Relaxed structures: amorphous SiO2/HfO2 with an oxide layer of 75% Dy and 25% In

Each slab has the added oxide between SiO2 below and HfO2 above. Learned potentials melted, quenched and relaxed it. DFT then relaxed only its middle, for up to 12 steps.

A slab (Dy6Hf24In2O108Si24), relaxed in r2SCAN:
164
Lattice="10.5 0 0 0 10.5 0 0 0 29" pbc="T T F"
O 7.79 6.24 5.145
O 10.41 6.859 5.135
O 4.939 6.402 5.197
O 6.233 4.165 5.37
O 9.533 4.225 5.476
O 2.525 7.428 5.52
O 0.733 9.463 5.506
O 2.498 0.951 5.685
Si 6.339 5.727 5.7
Si 9.263 5.832 5.728
O 10.414 1.648 5.792
O 7.831 2.153 5.767
O 5.089 1.95 5.929
Si 0.988 7.881 5.856
Si 1.001 0.464 6.133
Si 6.422 2.822 6.238
Si 9.294 2.764 6.201
Si 3.802 6.824 6.312
Si 3.625 1.691 6.597
O 2.949 3.075 7.083
O 3.467 5.588 7.345
O 6.349 5.993 7.307
O 4.55 7.909 7.277
O 9.305 6.053 7.352
O 0.857 7.606 7.458
O 0.977 0.293 7.739
O 1.061 4.887 7.695
O 3.947 0.714 7.83
O 9.174 3.035 7.825
O 6.599 3.22 7.825
O 7.126 8.416 7.782
Si 2.572 4.368 7.958
Si 5.906 7.375 8.012
Si 0.24 6.236 8.088
O 9.079 9.995 8.47
O 6.504 0.295 8.575
Si 7.905 3.385 8.802
Si 7.565 9.588 8.801
Si 0.174 10.117 8.975
Si 4.988 0.809 9.114
O 1.247 8.941 9.389
O 2.812 3.88 9.461
O 8.219 4.781 9.548
O 5.709 7.066 9.553
O 0.352 6.507 9.686
O 7.732 2.289 10.015
O 5.166 2.523 9.989
O 7.225 9.034 10.316
O 4.189 0.166 10.364
O 10.452 0.327 10.407
Si 1.234 7.683 10.429
Si 3.812 3.483 10.651
O 2.677 7.075 10.882
Si 6.495 7.67 10.857
Si 6.613 2.614 11.144
Si 8.067 5.095 11.164
O 4.221 4.917 11.261
O 7.625 6.647 11.337
O 6.754 4.166 11.54
O 3.205 2.327 11.591
O 0.467 8.375 11.667
Si 3.385 0.681 11.768
Si 3.865 6.447 11.842
O 5.163 7.582 11.834
Si 0.386 10.025 11.782
O 1.912 0.056 11.989
O 9.269 4.838 12.15
O 6.321 1.718 12.373
O 9.716 10.254 12.844
O 4.263 0.27 13.02
O 7.289 8.879 13.208
O 3.618 6.354 13.394
Si 8.732 9.288 13.794
Dy 5.202 8.915 13.921
Dy 9.252 5.825 14.091
O 9.618 7.948 14.175
Hf 5.419 1.754 14.323
O 4.424 3.557 14.403
In 5.101 5.412 14.764
O 7.27 5.575 14.845
O 8.774 10.053 15.22
O 5.888 10.463 15.206
O 2.443 8.871 15.267
O 6.985 2.435 15.362
O 3.797 1.491 15.515
O 5.071 7.398 15.483
O 9.602 4.668 15.874
Dy 0.066 8.828 16.113
Dy 2.892 3.257 16.263
O 1.046 6.773 16.345
Hf 7.77 3.926 16.481
O 3.633 5.425 16.475
In 3.166 10.41 16.535
Hf 3.02 7.435 16.562
Dy 7.47 0.432 16.761
O 1.389 1.021 16.783
Dy 6.86 7.089 16.832
O 6.152 4.965 17.085
O 9.058 7.409 17.234
O 4.238 8.917 17.441
O 8.126 2.334 17.744
Hf 10.425 5.679 17.672
O 7.052 9.015 17.75
O 1.386 4.159 17.776
O 9.528 10.077 17.834
O 4.398 3.211 17.861
O 1.619 9.014 17.87
O 8.628 4.818 18.239
Hf 4.497 5.281 18.399
Hf 0.861 0.437 18.617
O 2.899 6.642 18.609
O 5.618 6.938 18.722
O 5.498 0.617 18.813
Hf 8.884 8.613 19.073
O 10.495 7.031 19.233
Hf 5.352 9.018 19.192
O 2.58 1.542 19.256
O 10.381 1.972 19.338
Hf 8.692 3.224 19.473
Hf 4.941 2.312 19.556
Hf 1.603 3.281 19.579
Hf 1.779 7.981 19.62
O 6.669 3.487 19.858
O 3.512 4.163 20.005
O 0.122 9.475 20.035
O 10.413 4.329 20.08
O 3.432 9.194 20.058
O 7.183 9.271 20.111
O 1.689 2.871 21.686
O 5.187 2.87 21.686
O 8.687 2.87 21.688
O 1.685 8.12 21.688
O 5.188 8.121 21.69
O 8.687 8.121 21.69
O 1.689 0.146 21.882
O 5.19 0.145 21.882
O 8.687 0.144 21.887
O 1.691 5.396 21.88
O 5.187 5.395 21.883
O 8.688 5.394 21.886
Hf 3.438 4.281 22.171
Hf 6.937 4.282 22.171
Hf 10.439 4.282 22.17
Hf 3.438 9.533 22.171
Hf 6.938 9.531 22.176
Hf 10.438 9.531 22.174
Hf 1.689 1.618 23.269
Hf 5.189 1.616 23.27
Hf 8.688 1.617 23.271
Hf 1.69 6.866 23.27
Hf 5.188 6.866 23.272
Hf 8.689 6.866 23.272
O 3.438 2.91 23.643
O 6.934 2.908 23.642
O 10.439 2.908 23.64
O 3.434 8.16 23.641
O 6.938 8.159 23.647
O 10.438 8.156 23.644
O 3.439 0.469 23.696
O 6.937 0.469 23.701
O 10.439 0.469 23.697
O 3.439 5.719 23.698
O 6.937 5.72 23.696
O 10.441 5.716 23.695

A slab (Dy6Hf24In2O108Si24), relaxed in r2SCAN:
164
Lattice="10.5 0 0 0 10.5 0 0 0 29" pbc="T T F"
O 7.074 5.351 5.231
O 8.519 3.264 5.302
O 4.987 6.878 5.391
O 9.658 9.838 5.423
O 0.181 1.954 5.571
O 0.359 4.674 5.583
O 10.15 7.222 5.594
O 5.812 2.971 5.67
O 3.707 4.437 5.706
O 2.232 6.563 5.661
O 7.643 7.976 5.672
Si 7.146 3.866 5.9
Si 6.57 6.749 5.882
Si 9.993 3.36 5.994
Si 3.713 6.039 6.054
Si 9.18 8.419 6.099
Si 0.029 0.477 6.222
Si 0.732 6.16 6.163
O 3.584 1.677 6.314
Si 4.358 3.107 6.403
O 1.559 10.446 6.431
Si 2.772 0.63 7.273
O 7.267 3.893 7.525
O 6.54 6.491 7.47
O 9.819 3.483 7.605
O 9.779 0.637 7.667
O 3.912 6.239 7.658
O 9.44 8.628 7.718
O 0.684 6.24 7.793
O 3.672 9.899 7.875
O 4.418 3.445 7.974
O 2.139 1.494 8.501
Si 8.556 4.02 8.479
Si 5.299 6.483 8.482
Si 9.726 9.904 8.743
O 8.817 5.601 8.802
Si 10.393 6.091 9.205
O 5.085 7.961 9.175
Si 3.989 9.185 9.306
Si 4.331 3.923 9.476
O 5.389 5.255 9.614
O 0.566 10.173 9.611
O 8.443 9.932 9.719
O 8.263 3.168 9.824
O 2.852 4.433 9.756
Si 1.306 1.154 9.859
O 0.063 7.583 9.927
O 0.183 2.315 10.021
O 2.651 8.534 9.953
O 0.599 5.098 10.248
O 4.503 10.41 10.211
O 4.823 2.763 10.495
O 6.663 1.098 10.748
Si 1.369 8.044 10.808
Si 9.353 2.577 10.864
Si 5.065 1.197 11.037
Si 7.87 0.108 11.067
Si 2.184 5.043 11.127
O 2.057 1.031 11.242
O 9.043 1.137 11.602
O 1.901 6.666 11.588
O 3.715 5.093 12.01
O 9.389 3.67 12.067
Dy 5.776 5.134 12.101
O 6.999 6.855 12.121
O 1.621 3.932 12.245
O 0.974 8.861 12.159
O 7.406 9.534 12.153
O 4.704 1.105 12.569
Dy 1.032 0.431 13.029
Si 0.183 3.853 13.022
Si 7.328 8.137 13.01
Dy 1.098 7.143 13.706
O 8.86 8.092 13.696
O 0.406 2.486 13.867
O 0.236 5.196 13.897
O 6.084 8.389 14.067
O 5.714 5.132 14.308
Dy 4.881 10.434 14.368
O 9.669 0.111 14.49
O 2.54 10.472 14.491
Dy 2.634 4.272 14.59
O 2.905 6.397 14.672
Si 9.412 9.074 14.919
O 5.967 1.438 15.243
In 4.908 6.979 15.262
O 0.447 8.536 15.309
In 6.151 3.4 15.427
Dy 9.979 1.941 15.907
O 4.066 8.883 15.928
O 4.123 3.696 16.103
O 1.103 3.775 16.101
O 8.351 8.792 16.078
O 8.104 3.355 16.232
Hf 2.008 9.724 16.301
O 0.993 0.75 16.828
O 5.478 7.196 17.322
O 3.379 0.235 17.538
O 9.002 0.608 17.553
O 2.695 5.529 17.753
O 9.604 5.502 17.788
Hf 0.93 4.429 17.895
O 6.156 4.666 17.909
Hf 8.225 9.299 17.947
Hf 4.52 9.026 17.958
O 6.258 10.108 17.957
Hf 4.136 4.017 18.064
Hf 8.128 4.024 18.104
O 2.473 8.328 18.081
O 10.03 2.993 18.354
O 9.972 8.473 18.598
O 2.308 3.089 18.697
O 4.72 2.317 18.907
O 7.61 7.697 19.1
Hf 2.765 1.184 19.175
Hf 6.071 6.416 19.172
Hf 9.606 1.274 19.305
O 7.685 2.445 19.251
Hf 2.76 6.801 19.322
Hf 6.196 1.06 19.37
Hf 9.491 6.772 19.359
O 4.559 7.78 19.598
O 0.908 5.765 19.727
O 0.934 0.457 19.769
O 4.32 5.27 19.772
O 7.899 5.308 19.811
O 4.39 10.482 19.855
O 8.02 10.474 19.866
O 2.656 1.297 21.464
O 6.162 1.294 21.464
O 9.659 1.297 21.467
O 2.656 6.548 21.466
O 6.161 6.544 21.461
O 9.662 6.545 21.461
O 2.66 4.018 21.66
O 6.16 4.017 21.654
O 9.661 4.017 21.663
O 2.659 9.27 21.663
O 6.161 9.266 21.657
O 9.659 9.268 21.658
Hf 0.91 5.133 21.949
Hf 4.41 5.132 21.945
Hf 7.91 5.131 21.944
Hf 0.908 10.384 21.95
Hf 4.41 10.382 21.946
Hf 7.91 10.384 21.948
Hf 2.66 2.546 23.049
Hf 6.159 2.546 23.047
Hf 6.16 7.794 23.047
Hf 9.659 7.795 23.047
Hf 9.659 2.546 23.053
Hf 2.659 7.796 23.051
O 4.409 1.249 23.418
O 0.909 1.251 23.424
O 7.91 1.251 23.423
O 0.907 6.501 23.424
O 4.412 6.499 23.419
O 7.911 6.5 23.417
O 0.91 3.694 23.477
O 4.411 3.691 23.472
O 7.906 3.694 23.474
O 0.907 8.944 23.475
O 4.41 8.941 23.473
O 7.908 8.942 23.474

A slab (Dy6Hf24In2O108Si24), relaxed in r2SCAN:
164
Lattice="10.5 0 0 0 10.5 0 0 0 29" pbc="T T F"
O 1.726 0.815 5.172
O 8.563 4.352 5.226
O 8.873 7.211 5.305
O 9.904 9.843 5.293
O 4.494 1.259 5.371
O 7.326 1.817 5.496
O 9.898 2.016 5.53
O 2.766 3.223 5.553
Si 0.227 0.651 5.834
O 5.592 3.574 5.777
O 6.58 5.995 5.834
Si 2.967 1.622 5.864
Si 8.563 2.838 5.911
Si 8.208 5.837 5.882
Si 5.797 2.002 6.039
O 1.761 5.754 6.058
Si 9.53 8.482 6.121
Si 2.728 4.519 6.507
Si 5.654 4.928 6.643
O 0.451 7.987 6.675
O 4.114 5.325 6.768
Si 1.43 6.865 7.209
O 8.553 8.902 7.334
O 0.432 0.506 7.45
O 2.876 1.287 7.458
O 8.455 3.114 7.525
O 8.64 5.703 7.452
O 5.712 1.647 7.61
O 2.737 7.598 7.839
O 2.188 3.916 7.922
O 6.353 4.644 8.089
Si 7.969 4.474 8.299
Si 1.719 0.686 8.433
O 0.811 6.047 8.461
Si 8.082 9.222 8.832
O 6.681 10.021 8.752
O 2.432 9.825 8.919
O 4.856 8.074 8.999
Si 6.014 0.998 9.081
Si 3.296 8.477 9.1
Si 1.556 4.763 9.184
O 9.181 10.231 9.488
O 7.046 2.191 9.613
O 1.382 1.535 9.705
O 7.885 7.869 9.666
Dy 6.197 6.713 9.752
O 7.898 4.536 9.946
O 2.825 5.237 10.116
O 4.849 1.013 10.194
O 0.585 3.889 10.152
O 5.334 4.382 10.297
Si 6.739 3.438 10.585
O 3.064 8.284 10.746
Si 0.69 2.39 10.871
Si 9.048 0.262 10.997
O 9.693 1.753 11.14
Si 4.047 4.972 11.13
O 7.458 0.153 11.412
O 4.694 6.437 11.538
Si 4.101 7.943 11.93
O 9.812 9.672 11.933
O 5.558 8.727 11.979
O 6.482 3.001 12.075
Dy 4.577 1.903 12.204
O 1.614 2.261 12.168
O 3.744 4.089 12.408
Si 6.6 9.891 12.57
O 3.272 7.82 13.31
O 5.649 0.393 13.376
Si 9.388 9.347 13.459
O 7.75 9.395 13.591
O 9.674 7.805 13.918
O 2.939 10.28 14.194
Dy 1.642 1.583 14.285
O 10.2 10.463 14.334
O 3.912 2.177 14.466
In 3.542 4.207 14.526
Si 3.09 8.755 14.656
O 1.586 3.802 15.008
O 7.239 6.982 15.068
Si 8.861 7.073 15.171
O 4.653 5.65 15.265
O 4.561 8.639 15.415
O 9.434 5.605 15.454
Dy 5.045 0.453 15.561
O 1.974 8.373 15.776
Hf 5.607 7.036 16.166
O 9.104 8.199 16.341
Dy 0.226 9.738 16.3
O 1.514 1.12 16.398
In 0.33 4.564 16.445
O 6.854 1.076 16.489
O 6.268 8.998 17.604
O 3.928 10.337 17.594
O 9.256 3.309 17.662
O 1.354 6.125 17.796
O 4.101 6.442 17.841
O 3.856 3.012 17.939
O 1.377 3.34 17.946
O 6.699 6.392 17.854
O 9.032 10.211 17.943
Hf 7.931 1.594 17.985
Hf 2.563 1.308 18.123
Dy 2.74 8.244 18.055
O 6.695 3.257 18.176
O 9.171 6.482 18.185
Hf 8.116 8.275 18.21
O 1.283 9.945 18.255
Hf 2.89 4.785 18.427
Hf 8.028 4.841 18.482
Hf 5.357 9.963 19.276
Hf 5.255 2.887 19.529
O 6.748 1.104 19.643
Hf 0.129 3.108 19.555
Hf 0.194 6.557 19.562
Hf 5.427 6.594 19.551
O 4.29 8.33 19.647
Hf 10.392 10.232 19.631
O 4.191 1.176 19.691
O 9.407 1.518 19.658
O 9.564 8.39 19.707
O 4.332 4.767 19.813
O 1.475 1.4 19.901
O 9.517 4.736 19.891
O 1.624 7.971 19.944
O 1.614 4.805 20.026
O 6.861 8.217 19.963
O 6.845 4.979 20.06
O 0.424 3.021 21.633
O 5.674 3.022 21.639
O 0.422 6.523 21.634
O 5.672 6.524 21.639
O 0.422 10.021 21.634
O 5.671 10.022 21.64
O 2.953 3.022 21.832
O 8.201 3.023 21.836
O 2.951 6.522 21.833
O 8.2 6.525 21.837
O 2.95 10.023 21.833
O 8.199 10.023 21.837
Hf 1.839 1.273 22.117
Hf 7.088 1.274 22.125
Hf 1.84 4.771 22.117
Hf 7.09 4.773 22.123
Hf 1.838 8.272 22.117
Hf 7.086 8.274 22.126
Hf 4.425 3.021 23.223
Hf 9.677 3.022 23.221
Hf 4.423 6.521 23.223
Hf 9.675 6.523 23.22
Hf 4.422 10.022 23.224
Hf 9.675 10.022 23.221
O 0.47 1.273 23.588
O 3.278 1.273 23.646
O 5.719 1.272 23.596
O 8.53 1.273 23.649
O 0.471 4.77 23.588
O 3.279 4.772 23.647
O 5.72 4.772 23.593
O 8.531 4.775 23.648
O 0.47 8.273 23.591
O 3.277 8.272 23.645
O 5.718 8.272 23.598
O 8.53 8.274 23.649

A slab (Dy6Hf24In2O108Si24), relaxed in r2SCAN:
164
Lattice="10.5 0 0 0 10.5 0 0 0 29" pbc="T T F"
O 9.453 1.031 5.34
O 0.976 9.902 5.332
O 2.692 1.472 5.352
O 9.105 8.671 5.538
O 3.424 9.337 5.525
O 3.265 4.152 5.574
O 4.354 6.725 5.598
O 8.498 3.562 5.721
Si 9.963 10.041 5.851
Si 2.359 10.477 5.947
O 0.69 3.065 5.97
O 5.934 4.643 6.01
Si 9.647 2.476 6.135
Si 2.338 2.895 6.102
O 8.193 6.123 6.065
Si 4.397 5.188 6.213
Si 4.208 8.184 6.345
Si 7.524 4.675 6.45
O 5.645 8.907 6.623
Si 8.807 7.499 6.671
O 10.143 7.243 7.535
O 9.979 10.101 7.473
O 2.252 0.192 7.579
O 9.347 2.107 7.698
O 2.799 2.696 7.659
O 3.351 7.867 7.698
O 7.481 0.161 7.825
O 3.961 5.355 7.781
O 7.769 8.031 7.778
Si 6.704 9.219 7.808
O 7.533 4.379 8.036
Si 9.003 0.622 8.255
Si 2.952 1.328 8.523
Si 3.072 6.487 8.533
O 1.5 6.109 8.667
O 4.458 0.77 8.787
Si 0.168 6.94 9.018
O 5.784 8.812 9.209
O 6.009 2.989 9.467
Si 7.274 3.978 9.556
O 0.559 8.348 9.715
O 2.03 1.471 9.819
O 9.159 0.641 9.869
O 3.863 6.829 9.928
Si 5.406 1.553 9.974
O 9.719 6.041 9.96
O 8.561 3.178 10.1
O 3.07 9.249 10.065
Si 4.464 8.37 10.157
O 7.268 5.309 10.519
O 6.51 0.619 10.603
Si 1.681 8.825 10.779
Si 9.029 1.904 10.918
O 4.324 2.08 11.058
Si 8.598 6.049 11.154
Si 1.423 1.24 11.258
O 0.105 2.185 11.354
O 1.084 10.173 11.514
O 8.414 7.543 11.686
O 4.926 8.484 11.674
Dy 6.985 9.256 11.694
O 1.729 7.756 11.976
O 1.943 4.556 12.072
O 8.353 1.994 12.394
O 2.285 1.769 12.528
O 9.129 5.2 12.505
Si 3.933 1.957 12.602
O 8.901 10.088 12.555
In 2.885 6.151 12.756
O 4.582 0.593 13.241
Dy 0.545 3.603 13.24
Dy 10.313 8.55 13.389
Si 8.831 0.865 13.541
O 4.475 3.118 13.577
O 4.572 6.775 13.831
O 6.474 9.103 13.79
O 10.312 1.341 14.021
Si 8.756 5.611 14.104
O 7.169 5.919 14.242
Dy 4.238 9.162 14.287
O 7.612 1.001 14.643
O 9.734 6.798 14.577
O 1.718 8.541 14.601
In 5.669 1.754 14.749
O 2.025 5.797 14.652
O 9.23 4.229 14.856
Si 5.715 6.311 14.906
O 1.685 2.862 14.99
O 9.262 9.556 15.052
O 2.968 0.214 15.545
Hf 7.363 9.46 15.502
Hf 1.178 1.108 15.598
O 5.849 7.673 15.822
Dy 3.005 4.328 15.855
O 5.208 5.091 15.852
Hf 1.437 7.257 16.086
O 5.479 10.401 16.058
O 4.503 2.617 16.25
Hf 8.857 3.421 16.739
O 10.173 1.875 16.808
O 7.239 2.368 16.937
O 1.286 5.291 17.148
O 3.095 7.481 17.237
Hf 3.959 0.827 17.307
O 7.535 4.956 17.29
O 0.675 8.646 17.376
O 7.441 8.843 17.477
O 2.021 1.502 17.556
Hf 5.625 3.776 17.587
Dy 5.302 8.132 17.909
O 3.836 4.547 18.143
O 5.314 1.83 18.449
O 3.817 9.681 18.465
O 9.107 3.221 18.749
Hf 0.324 1.718 18.773
Hf 1.999 8.772 18.812
O 9.069 0.49 18.873
Hf 2.114 5.126 18.938
Hf 7.321 1.694 19.03
Hf 7.947 5.59 19.151
O 9.082 7.154 19.155
Hf 8.405 9.08 19.153
O 6.364 6.83 19.395
O 1.159 3.473 19.498
O 6.585 3.693 19.464
O 1.498 6.957 19.542
O 6.686 10.309 19.539
O 1.06 10.445 19.533
O 2.467 1.736 21.155
O 7.718 1.736 21.157
O 2.467 5.23 21.153
O 7.716 5.232 21.158
O 2.465 8.735 21.151
O 7.714 8.733 21.156
O 5.189 1.731 21.345
O 10.437 5.234 21.349
O 5.187 8.73 21.348
O 10.439 1.739 21.352
O 5.188 5.228 21.35
O 10.437 8.735 21.351
Hf 1.056 3.487 21.64
Hf 6.307 3.48 21.638
Hf 1.052 6.984 21.635
Hf 6.303 6.98 21.639
Hf 1.053 10.486 21.637
Hf 6.304 10.481 21.638
Hf 3.721 1.73 22.739
Hf 8.97 1.735 22.742
Hf 3.718 5.228 22.739
Hf 8.969 5.232 22.742
Hf 3.716 8.729 22.736
Hf 8.966 8.733 22.741
O 2.426 3.484 23.115
O 7.675 3.484 23.115
O 2.422 6.985 23.106
O 7.671 6.987 23.113
O 2.423 10.481 23.11
O 7.672 10.484 23.113
O 4.868 3.477 23.164
O 10.118 3.486 23.168
O 4.863 6.978 23.163
O 10.114 6.982 23.164
O 4.865 10.48 23.16
O 10.114 10.485 23.163

A slab (Dy6Hf24In2O108Si24), relaxed in r2SCAN:
164
Lattice="10.5 0 0 0 10.5 0 0 0 29" pbc="T T F"
O 9.097 1.572 5.136
O 8.231 4.339 5.224
O 7.171 6.848 5.226
O 8.261 9.441 5.282
O 0.413 10.182 5.525
Si 9.341 0.075 5.787
Si 8.939 3.014 5.928
O 5.529 4.785 5.896
Si 7.1 5.345 5.906
Si 7.196 8.347 5.914
O 5.653 8.899 5.931
O 3.192 10.084 5.877
O 5.599 0.946 6.11
O 2.897 3.779 6.349
O 10.487 3.394 6.439
Si 4.717 10.113 6.497
Si 1.708 10.411 6.509
O 1.726 1.472 6.947
O 7.702 2.66 6.951
Si 1.526 3.075 7.013
Si 4.393 4.19 6.955
Si 6.295 1.896 7.248
O 9.164 0.213 7.405
O 7.702 8.119 7.443
O 7.541 5.536 7.466
O 5.116 2.912 7.651
O 1.435 9.415 7.765
O 4.487 10.1 8.106
O 4.138 5.215 8.188
O 6.744 0.899 8.44
Si 7.386 6.855 8.41
O 1.603 3.578 8.546
Si 8.28 0.438 8.725
O 5.848 6.997 8.909
Si 1.441 9.509 9.384
O 9.037 1.661 9.484
Si 4.898 5.798 9.501
O 8.404 6.786 9.657
Si 4.401 10.197 9.701
O 8.118 9.744 9.816
O 0.647 0.3 9.915
O 0.732 8.194 9.988
Si 1.571 3.798 10.133
O 2.927 9.602 10.08
O 4.482 1.208 10.24
O 5.84 4.834 10.415
O 3.683 6.384 10.379
O 3.098 3.391 10.495
O 5.538 9.359 10.471
Si 10.205 1.429 10.578
O 1.042 5.141 10.76
O 0.623 2.686 10.866
Si 7.046 9.497 11.029
Si 3.963 2.314 11.293
Si 8.334 6.797 11.282
O 7.557 2.887 11.547
Si 0.647 8.022 11.595
O 7.471 8.11 11.731
Si 6.564 4.19 11.789
O 7.806 5.405 11.85
Si 3.313 6.382 11.941
O 9.851 7.044 11.945
O 9.476 1.138 12.011
O 7.058 0.238 12.096
O 5.122 3.139 12.061
O 1.933 7.225 12.192
Si 7.96 1.569 12.371
O 0.667 9.414 12.371
O 3.184 1.662 12.568
O 2.922 5.005 12.714
O 4.578 7.012 12.697
Dy 0.713 5.173 12.944
In 2.354 10.347 13.015
O 6.433 4.329 13.521
O 7.805 1.96 13.994
Dy 3.99 3.746 14.108
O 0.698 3.411 14.168
O 3.613 9.196 14.231
Hf 4.927 7.543 14.539
Si 6.93 3.267 14.628
O 1.481 0.507 14.798
O 6.877 7.251 14.758
O 1.281 6.276 14.859
O 4.395 5.702 15.221
O 5.629 2.536 15.255
Hf 1.017 2.233 15.627
O 7.726 3.983 15.806
O 2.919 2.9 15.883
O 9.291 9.29 16.107
Dy 2.439 9.494 16.122
Dy 7.984 0.641 16.195
Hf 7.947 7.722 16.3
O 6.665 9.363 16.306
O 9.615 2.231 16.406
O 9.383 6.055 16.524
O 4.179 8.061 16.521
Hf 0.881 6.092 16.658
Dy 4.538 2.31 17.226
Hf 9.004 3.987 17.293
In 4.558 6.027 17.279
O 1.161 7.982 17.45
O 3.749 0.185 17.466
O 1.085 0.339 17.468
O 0.594 4.163 17.498
O 6.228 0.829 17.729
O 6.346 7.264 17.736
O 5.436 4.245 17.839
Hf 5.256 9.338 17.823
Hf 10.175 9.474 17.988
O 2.645 5.872 18.157
O 8.796 0.314 18.349
O 8.821 8.011 18.406
O 8.004 2.8 18.641
O 3.091 2.739 18.87
O 8.162 5.363 18.906
O 3.621 8.64 19.146
Dy 2.233 0.727 19.274
Hf 1.65 4.014 19.322
Hf 7.26 0.892 19.415
Hf 6.617 4.116 19.418
Hf 2.023 7.57 19.398
Hf 7.396 7.198 19.456
O 6.371 9.385 19.647
O 0.775 9.248 19.801
O 0.696 2.377 19.897
O 0.843 5.871 19.937
O 5.843 2.293 19.97
O 5.822 5.922 19.986
O 1.917 0.589 21.538
O 7.169 0.596 21.545
O 1.919 4.093 21.539
O 7.17 4.087 21.545
O 1.919 7.59 21.543
O 7.168 7.591 21.544
O 4.641 0.592 21.734
O 9.89 0.59 21.734
O 4.642 4.09 21.738
O 9.892 4.092 21.736
O 4.643 7.59 21.738
O 9.89 7.591 21.737
Hf 0.506 2.341 22.02
Hf 5.759 2.341 22.03
Hf 0.507 5.842 22.026
Hf 5.756 5.84 22.028
Hf 0.506 9.341 22.024
Hf 5.756 9.342 22.025
Hf 3.17 0.589 23.123
Hf 8.422 0.59 23.128
Hf 3.17 4.089 23.126
Hf 8.422 4.09 23.129
Hf 3.171 7.589 23.127
Hf 8.421 7.59 23.128
O 1.876 2.341 23.493
O 7.127 2.344 23.508
O 9.57 2.34 23.549
O 1.876 5.841 23.501
O 7.127 5.842 23.5
O 1.876 9.345 23.498
O 4.317 9.34 23.549
O 7.126 9.344 23.498
O 4.317 2.338 23.552
O 4.317 5.839 23.552
O 9.568 5.84 23.552
O 9.568 9.341 23.552

A slab (Dy6Hf24In2O108Si24), relaxed in r2SCAN:
164
Lattice="10.5 0 0 0 10.5 0 0 0 29" pbc="T T F"
O 8.244 7.063 5.145
O 8.393 4.509 5.155
O 7.973 9.884 5.229
O 0.347 5.81 5.366
O 7.394 2.097 5.497
O 5.726 4.216 5.63
O 3.001 4.612 5.659
Si 9.213 5.822 5.681
O 9.852 1.128 5.833
Si 7.237 3.66 5.934
Si 8.248 0.815 6.005
Si 8.273 8.459 5.986
O 0.649 3.451 6.077
Si 1.443 4.853 6.169
O 4.195 2.248 6.266
Si 4.308 3.884 6.353
O 9.821 8.393 6.423
Si 0.405 1.994 6.713
O 1.873 1.411 6.964
O 1.326 9.439 7.233
O 9.158 5.789 7.308
Si 3.43 1.327 7.354
O 7.431 8.527 7.402
O 7.485 3.846 7.546
O 3.8 10.243 7.458
O 7.784 0.582 7.559
O 1.698 5.361 7.7
Si 0.031 8.687 7.826
O 4.382 4.26 7.957
O 3.086 7.684 8.02
O 10.147 2.132 8.109
Si 2.68 9.255 8.081
Si 8.338 4.94 8.404
Si 7.905 9.722 8.44
Si 1.965 6.646 8.639
O 0.535 7.417 8.696
O 3.798 1.893 8.826
O 9.495 9.501 8.77
Si 4.505 3.298 9.257
O 9.285 4.123 9.429
O 7.54 5.925 9.431
O 6.686 9.412 9.496
Si 10.21 2.787 9.637
O 2.584 9.714 9.621
O 5.943 2.986 9.959
O 4.917 6.949 9.955
O 2.368 6.264 10.131
O 1.131 3.208 10.251
Si 5.822 8.297 10.314
O 3.862 4.303 10.397
O 9.537 1.734 10.698
Si 3.862 5.953 10.719
Si 7.459 6.094 11.058
Si 3.221 9.837 11.098
O 4.778 9.203 11.176
O 6.944 7.644 11.299
O 3.506 0.906 11.454
Si 6.287 3.401 11.514
O 6.319 5.043 11.605
O 8.836 5.959 11.837
O 7.649 0.301 11.915
Si 8.604 1.56 12.03
O 7.723 2.958 12.04
Dy 2.032 3.977 12.021
O 2.252 9.076 12.059
O 3.573 5.926 12.286
O 5.131 2.75 12.457
Si 4.117 1.534 12.821
O 0.287 4.583 12.98
Dy 6.408 9.54 13.139
Si 9.695 5.725 13.216
O 9.343 1.612 13.512
O 2.802 2.298 13.468
O 10.287 7.15 13.695
In 1.466 8.23 13.693
O 4.662 0.369 13.783
O 6.01 7.565 13.861
O 8.681 5.291 14.423
Dy 4.271 6.389 14.382
O 8.016 9.196 14.457
O 2.993 4.549 14.702
O 3.184 8.22 14.834
O 0.972 9.858 14.845
In 9.516 10.475 14.959
Si 2.762 3.019 15.051
Dy 8.935 3.165 15.172
Dy 7.605 7.131 15.197
Dy 3.03 10.373 15.508
O 1.289 2.574 15.56
O 6.942 2.556 15.589
O 5.854 5.641 15.662
O 3.843 2.084 15.842
O 9.516 1.464 16.548
O 9.419 9.504 16.853
Hf 5.785 1.908 16.954
O 6.818 0.033 17.06
O 9.888 3.956 17.303
O 6.979 7.41 17.342
O 1.658 0.203 17.351
O 4.326 10.418 17.375
Hf 0.787 2.231 17.542
O 1.812 7.147 17.49
O 4.971 3.724 17.611
Hf 5.62 5.652 17.573
O 4.508 7.448 17.609
O 9.798 7.12 17.74
Hf 0.616 8.87 17.703
O 1.964 4.055 17.809
Hf 5.842 9.033 18.043
Hf 0.615 5.579 18.115
Hf 8.553 0.292 18.2
O 7.416 5.103 18.275
O 7.317 2.103 18.38
Hf 8.575 3.534 18.945
Hf 8.195 6.946 18.984
Hf 3.178 0.256 19.062
O 9.9 1.91 19.113
O 2.105 1.967 19.14
Hf 3.519 3.568 19.052
Hf 3.155 7.334 19.154
O 7.552 9.077 19.151
O 10.074 9.657 19.234
O 2.061 9.039 19.288
O 4.61 1.855 19.396
O 4.338 5.532 19.365
O 9.627 5.284 19.574
O 4.646 9.078 19.698
O 1.546 6.072 19.837
O 6.821 6.468 20.525
O 9.152 7.421 20.781
O 8.58 3.285 20.956
O 3.46 3.775 21.088
O 3.477 0.396 21.248
O 6.091 0.394 21.197
O 8.798 0.498 21.225
O 5.988 3.841 21.206
O 3.527 7.245 21.212
Hf 9.885 9.305 21.162
O 0.706 3.868 21.431
Hf 0.036 5.864 21.413
Hf 4.967 2.122 21.583
Hf 5.074 5.655 21.613
Hf 10.135 2.066 21.69
O 0.778 0.209 21.755
Hf 4.874 9.335 21.926
O 0.799 7.813 21.961
Hf 7.649 7.077 22.285
O 5.673 7.603 22.415
Hf 7.56 3.769 22.609
O 8.952 5.501 22.621
Hf 2.254 3.871 22.733
O 8.388 8.976 22.724
Hf 7.428 0.455 22.762
Hf 2.353 0.591 22.894
Hf 2.494 7.218 22.87
O 3.6 2.192 23.124
O 6.321 2.208 23.092
O 6.522 5.443 23.111
O 3.679 5.483 23.133
O 8.796 2.125 23.243
O 1.224 5.626 23.174
O 1.123 2.201 23.296
O 3.055 9.172 23.319
O 5.811 10.012 23.501
